Relaxed structures: R-3m Sb2Te2Se(0001) on P63/mmc MoSe2(0001)

4 cells of Sb2Te2Se(0001) on 7 of MoSe2(0001), with [11-20] along [5-4-10]; the film is strained by +4.3% and +4.3% in the plane and −5.1% along its normal. The learned potential PET-MAD placed the film on the substrate, for up to three pairs of terminations. DFT then relaxed up to 6 Å on each side of the interface, with the rest of the substrate held and the rest of the film rigid, and the same atoms of each slab alone.

The interface (28 Mo, 24 Sb, 68 Se and 24 Te atoms), relaxed in r2SCAN+rVV10:
144
Lattice="-1.655 8.5995 0 -6.6199 -5.733 0 0 0 67.2" pbc="T T F"
Se -6.615 -1.911 7.32
Se -3.305 -1.911 7.32
Se -4.96 0.955 7.32
Se -1.65 0.955 7.32
Se -6.615 3.822 7.32
Se -3.305 3.822 7.32
Se -1.65 6.688 7.32
Mo -6.617 -3.823 8.974
Mo -4.962 -0.956 8.974
Mo -1.652 -0.956 8.974
Mo -6.617 1.91 8.974
Mo -3.307 1.91 8.974
Mo -4.962 4.777 8.974
Mo -1.652 4.777 8.974
Se -6.617 -1.912 10.623
Se -3.307 -1.912 10.623
Se -4.962 0.954 10.623
Se -1.653 0.954 10.623
Se -6.617 3.821 10.623
Se -3.308 3.821 10.623
Se -1.653 6.687 10.623
Se -6.62 -3.822 13.908
Se -4.965 -0.955 13.908
Se -1.655 -0.956 13.908
Se -6.62 1.911 13.908
Se -3.31 1.911 13.908
Se -4.965 4.777 13.908
Se -1.655 4.777 13.908
Mo -6.62 -1.911 15.568
Mo -3.31 -1.911 15.568
Mo -4.965 0.956 15.568
Mo -1.655 0.955 15.568
Mo -6.62 3.822 15.568
Mo -3.31 3.822 15.568
Mo -1.655 6.689 15.568
Se -6.62 -3.822 17.227
Se -4.965 -0.955 17.227
Se -1.655 -0.956 17.227
Se -6.62 1.911 17.227
Se -3.31 1.911 17.227
Se -4.965 4.777 17.227
Se -1.655 4.777 17.227
Se -6.62 -1.911 20.471
Se -3.31 -1.911 20.471
Se -4.965 0.956 20.471
Se -1.655 0.955 20.471
Se -6.62 3.822 20.471
Se -3.31 3.822 20.471
Se -1.655 6.689 20.471
Mo -6.62 -3.822 22.13
Mo -4.965 -0.955 22.13
Mo -1.655 -0.956 22.13
Mo -6.62 1.911 22.13
Mo -3.31 1.911 22.13
Mo -4.965 4.777 22.13
Mo -1.655 4.777 22.13
Se -6.62 -1.911 23.79
Se -3.31 -1.911 23.79
Se -4.965 0.956 23.79
Se -1.655 0.955 23.79
Se -6.62 3.822 23.79
Se -3.31 3.822 23.79
Se -1.655 6.689 23.79
Se -6.612 -3.804 27.044
Se -4.964 -0.943 27.038
Se -1.648 -0.939 27.034
Se -6.619 1.93 27.046
Se -3.311 1.93 27.039
Se -4.961 4.787 27.045
Se -1.652 4.793 27.048
Mo -6.616 -1.896 28.703
Mo -3.304 -1.897 28.69
Mo -4.964 0.967 28.696
Mo -1.653 0.973 28.69
Mo -6.617 3.837 28.708
Mo -3.307 3.836 28.704
Mo -1.652 6.705 28.701
Se -4.951 -0.947 30.347
Se -1.654 -0.928 30.339
Se -3.314 1.919 30.348
Se -6.623 -3.805 30.361
Se -6.616 1.924 30.364
Se -4.956 4.798 30.361
Se -1.651 4.796 30.365
Te -5.783 -0.227 33.881
Te -2.419 2.651 33.879
Te -6.585 4.052 33.861
Te -3.26 6.884 33.89
Sb -4.087 -2.145 35.541
Sb -0.766 0.742 35.54
Sb -4.933 2.167 35.534
Sb -1.613 5.029 35.545
Se -6.567 -2.664 37.241
Se -3.274 0.231 37.238
Se -7.386 1.702 37.242
Se -4.125 4.55 37.242
Sb -5.748 -0.224 38.95
Sb -2.438 2.643 38.95
Sb -6.576 4.076 38.95
Sb -3.266 6.942 38.95
Te -4.091 -2.134 40.603
Te -0.781 0.733 40.603
Te -4.919 2.166 40.603
Te -1.609 5.033 40.603
Te -6.567 -2.609 43.541
Te -3.257 0.258 43.541
Te -7.394 1.691 43.541
Te -4.084 4.558 43.541
Sb -5.741 -0.222 45.195
Sb -2.431 2.645 45.195
Sb -6.568 4.078 45.195
Sb -3.258 6.944 45.195
Se -4.087 -2.131 46.885
Se -0.777 0.735 46.885
Se -4.914 2.168 46.885
Se -1.604 5.035 46.885
Sb -6.576 -2.613 48.575
Sb -3.266 0.254 48.575
Sb -7.403 1.687 48.575
Sb -4.093 4.554 48.575
Te -5.746 -0.223 50.227
Te -2.436 2.644 50.227
Te -6.574 4.077 50.227
Te -3.264 6.944 50.227
Te -4.084 -2.131 53.166
Te -0.774 0.736 53.166
Te -4.912 2.169 53.166
Te -1.602 5.035 53.166
Sb -6.568 -2.61 54.819
Sb -3.258 0.256 54.819
Sb -7.396 1.689 54.819
Sb -4.086 4.556 54.819
Se -5.736 -0.218 56.523
Se -2.426 2.649 56.523
Se -6.563 4.082 56.523
Se -3.253 6.949 56.523
Sb -4.094 -2.136 58.239
Sb -0.784 0.73 58.239
Sb -4.922 2.164 58.239
Sb -1.612 5.03 58.239
Te -6.572 -2.614 59.879
Te -3.262 0.253 59.879
Te -7.399 1.686 59.879
Te -4.089 4.553 59.879

The strained slab of R-3m Sb2Te2Se(0001) alone (24 Sb, 12 Se and 24 Te atoms), relaxed in r2SCAN+rVV10:
60
Lattice="-1.655 8.5995 0 -6.6199 -5.733 0 0 0 40.32" pbc="T T F"
Te -5.757 -0.247 7.156
Te -2.447 2.62 7.155
Te -6.585 4.053 7.156
Te -3.275 6.92 7.155
Sb -4.094 -2.136 8.813
Sb -0.785 0.731 8.812
Sb -4.922 2.164 8.813
Sb -1.612 5.03 8.812
Se -6.585 -2.636 10.516
Se -3.275 0.231 10.516
Se -7.412 1.664 10.516
Se -4.103 4.53 10.516
Sb -5.758 -0.236 12.228
Sb -2.448 2.631 12.228
Sb -6.585 4.064 12.228
Sb -3.275 6.93 12.228
Te -4.101 -2.145 13.88
Te -0.791 0.721 13.88
Te -4.928 2.154 13.88
Te -1.618 5.021 13.88
Te -6.576 -2.621 16.819
Te -3.266 0.246 16.819
Te -7.403 1.679 16.819
Te -4.094 4.546 16.819
Sb -5.75 -0.234 18.472
Sb -2.44 2.633 18.472
Sb -6.578 4.066 18.472
Sb -3.268 6.933 18.472
Se -4.096 -2.143 20.162
Se -0.786 0.723 20.162
Se -4.924 2.157 20.162
Se -1.614 5.023 20.162
Sb -6.585 -2.624 21.853
Sb -3.275 0.242 21.853
Sb -7.413 1.675 21.853
Sb -4.103 4.542 21.853
Te -5.756 -0.234 23.505
Te -2.446 2.632 23.505
Te -6.583 4.065 23.505
Te -3.273 6.932 23.505
Te -4.094 -2.143 26.444
Te -0.784 0.724 26.444
Te -4.921 2.157 26.444
Te -1.611 5.023 26.444
Sb -6.578 -2.622 28.097
Sb -3.268 0.244 28.097
Sb -7.405 1.677 28.097
Sb -4.095 4.544 28.097
Se -5.745 -0.229 29.801
Se -2.435 2.637 29.801
Se -6.573 4.07 29.801
Se -3.263 6.937 29.801
Sb -4.104 -2.148 31.516
Sb -0.794 0.718 31.516
Sb -4.931 2.152 31.516
Sb -1.621 5.018 31.516
Te -6.581 -2.625 33.156
Te -3.271 0.241 33.156
Te -7.409 1.674 33.156
Te -4.099 4.541 33.156
